Relaxed structures: Na2CuNbO4

Hydrostatic pressure was applied to Na2CuNbO4. The atoms and the lattice relaxed at each pressure.

Na2CuNbO4 (P-6m2), unstable to distortion according to a learned potential, relaxed in PBE (VASP):
{"group": "P-6m2", "cell": {"a": 3.493, "c": 10.484}, "sites": [["Cu", "1b", 0, 0, 0.5], ["Na", "2h", "1/3", "2/3", 0.281], ["Nb", "1a", 0, 0, 0], ["O", "1c", "1/3", "2/3", 0], ["O", "1f", "2/3", "1/3", 0.5], ["O", "2g", 0, 0, 0.18]]}

Na2CuNbO4 (P-6m2), at 1.5 GPa, relaxed in PBE (VASP):
{"group": "P-6m2", "cell": {"a": 3.481, "c": 10.265}, "sites": [["Cu", "1b", 0, 0, 0.5], ["Na", "2h", "1/3", "2/3", 0.2852], ["Nb", "1a", 0, 0, 0], ["O", "1c", "1/3", "2/3", 0], ["O", "1f", "2/3", "1/3", 0.5], ["O", "2g", 0, 0, 0.1836]]}

Na2CuNbO4 (P-6m2), at 3 GPa, relaxed in PBE (VASP):
{"group": "P-6m2", "cell": {"a": 3.47, "c": 10.086}, "sites": [["Cu", "1b", 0, 0, 0.5], ["Na", "2h", "1/3", "2/3", 0.2882], ["Nb", "1a", 0, 0, 0], ["O", "1c", "1/3", "2/3", 0], ["O", "1f", "2/3", "1/3", 0.5], ["O", "2g", 0, 0, 0.1866]]}

Na2CuNbO4 (P-6m2), at 6 GPa, relaxed in PBE (VASP):
{"group": "P-6m2", "cell": {"a": 3.452, "c": 9.783}, "sites": [["Cu", "1b", 0, 0, 0.5], ["Na", "2h", "1/3", "2/3", 0.293], ["Nb", "1a", 0, 0, 0], ["O", "1c", "1/3", "2/3", 0], ["O", "1f", "2/3", "1/3", 0.5], ["O", "2g", 0, 0, 0.192]]}
